Relaxed surfaces of CdZnTe2 (I-42d)

Miller indices refer to the conventional cell with roughly a = 6.3 Å, c = 12.6 Å. A slab's termination, or an adsorbate's site, needn't be the most stable one. Unless it was free, the lattice is the bulk crystal's, which may come from another functional.

A (110) slab (6 Cd, 12 Te and 6 Zn atoms), relaxed in r2SCAN+rVV10:
24
Lattice="7.6734 0 0 -2.4647 7.2668 0 0 0 25.7747" pbc="T T F"
Te 2.699 6.445 6.959
Te -0.103 2.674 7.178
Zn 7.351 0.19 7.865
Cd 2.312 3.857 7.863
Zn -1.139 3.564 9.411
Cd 1.489 7.197 9.375
Te -1.172 6.225 9.462
Te 4.034 2.734 9.723
Te 0.17 2.775 11.608
Zn 2.683 3.578 11.848
Te 2.643 6.225 11.802
Cd -2.385 7.224 11.83
Cd -1.152 3.591 13.945
Zn 1.451 7.211 13.927
Te 3.875 2.591 13.973
Te -1.062 6.408 14.166
Te 2.802 6.367 16.052
Te 0.06 2.592 16.312
Cd 2.721 3.563 16.4
Zn -2.371 7.198 16.364
Cd 3.544 0.224 17.912
Zn 6.118 3.824 17.91
Te -1.335 6.307 18.596
Te 3.932 2.812 18.816

A (102) slab (10 Cd, 20 Te and 10 Zn atoms), relaxed in r2SCAN+rVV10:
40
Lattice="6.322 0 0 0 17.7612 0 0 0 23.4771" pbc="T T F"
Te 4.749 2.372 6.982
Te 4.856 6.646 7.081
Te 4.544 15.522 7.089
Te 4.65 10.918 7.203
Cd 5.958 0.028 7.805
Cd 5.962 13.27 7.839
Zn 5.972 4.46 7.857
Zn 5.976 8.819 7.891
Cd 3.342 2.205 9.412
Cd 3.327 6.63 9.438
Zn 3.297 11.054 9.44
Zn 3.326 15.505 9.406
Te 1.689 8.937 9.465
Te 1.86 13.285 9.494
Te 1.569 4.414 9.576
Te 1.738 17.634 9.6
Te 4.827 15.602 11.612
Te 4.992 2.16 11.739
Te 4.662 11.04 11.739
Cd 0.101 13.264 11.697
Zn 0.129 17.705 11.694
Zn 0.129 4.376 11.783
Cd 0.101 8.817 11.78
Te 4.827 6.479 11.865
Te 1.738 4.447 13.877
Te 1.569 17.667 13.901
Te 1.86 8.796 13.983
Zn 3.297 11.027 14.037
Te 1.689 13.143 14.013
Cd 3.327 15.451 14.039
Cd 3.342 2.114 14.065
Zn 3.326 6.576 14.071
Cd 5.962 8.811 15.638
Zn 5.976 13.262 15.586
Zn 5.972 17.62 15.62
Cd 5.958 4.292 15.672
Te 4.65 11.163 16.274
Te 4.544 6.558 16.388
Te 4.856 15.435 16.396
Te 4.749 1.948 16.495

A (100) slab (8 Cd, 16 Te and 8 Zn atoms), relaxed in r2SCAN+rVV10:
32
Lattice="6.322 0 0 0 12.4735 0 0 0 27.0241" pbc="T T F"
Te 1.432 7.638 8.528
Cd 3.217 3.053 8.611
Zn 3.102 9.423 8.601
Te 5.129 4.854 8.683
Te 4.793 11.192 8.691
Te 1.294 1.279 8.86
Zn 6.314 3.105 10.335
Cd 3.198 6.235 10.307
Cd 0.001 9.377 10.306
Zn 3.129 0.009 10.354
Te 4.676 1.608 11.804
Te 1.464 4.655 11.915
Te 1.768 10.868 11.946
Te 4.739 7.829 12.068
Zn 0.021 6.251 13.445
Cd 6.298 12.45 13.424
Cd 3.137 3.141 13.6
Zn 3.182 9.341 13.579
Te 1.578 7.763 14.956
Te 4.929 4.724 15.078
Te 4.625 10.937 15.109
Te 1.515 1.511 15.22
Zn 3.153 0.013 16.689
Zn 6.29 3.11 16.67
Cd 3.162 6.215 16.718
Cd 0.037 9.357 16.717
Te 4.455 1.839 18.164
Te 1.632 4.4 18.333
Te 1.968 10.738 18.341
Cd 0.056 0.065 18.413
Zn 6.263 6.169 18.423
Te 4.593 7.954 18.496

A (103) slab (12 Cd, 24 Te and 12 Zn atoms), relaxed in r2SCAN+rVV10 with the first 18 atoms held:
48
Lattice="11.7821 0 0 3.3923 12.1805 0 0 0 24.8016" pbc="T T F"
Te 4.971 0.417 10.664
Te 6.667 6.507 10.664
Cd 8.299 4.251 11.098
Cd 9.995 10.342 11.098
Te 10.945 5.155 11.447
Te 12.641 11.245 11.447
Zn 12.494 3.083 11.967
Zn 14.19 9.173 11.967
Te 3.192 3.872 12.401
Te 4.888 9.963 12.401
Zn 4.907 1.915 12.835
Zn 6.603 8.005 12.835
Te 7.304 2.888 13.354
Te 9 8.978 13.354
Cd 9.101 0.747 13.704
Cd 10.798 6.837 13.704
Te 11.664 1.834 14.138
Te 13.361 7.924 14.138
Te 13.219 11.268 6.922
Te 4.414 3.912 7.776
Te 6.007 9.979 7.81
Cd 3.247 9.668 8.053
Cd 2.292 2.604 8.637
Te 10.027 8.807 8.697
Te 8.405 2.675 8.773
Zn 5.941 2.207 9.035
Zn 7.53 8.32 9.032
Zn 9.519 0.317 9.086
Te 2.315 7.598 9.823
Zn 11.527 7.144 9.883
Te 0.391 1.358 9.974
Cd 4.095 5.434 10.183
Cd 5.759 11.463 10.171
Cd 3.195 5.673 14.616
Cd 4.953 11.697 14.631
Te 4.321 0.285 14.848
Zn 7.766 4.893 14.911
Te 5.83 6.619 14.976
Zn 11.713 3.855 15.74
Zn 9.513 10.176 15.724
Zn 13.609 9.935 15.791
Te 11.69 11.588 16.036
Cd 3.262 2.327 16.145
Te 9.894 5.589 16.103
Cd 6.19 8.863 16.741
Te 2.108 4.537 17.015
Te 3.999 10.555 16.998
Te 8.578 9.256 17.862
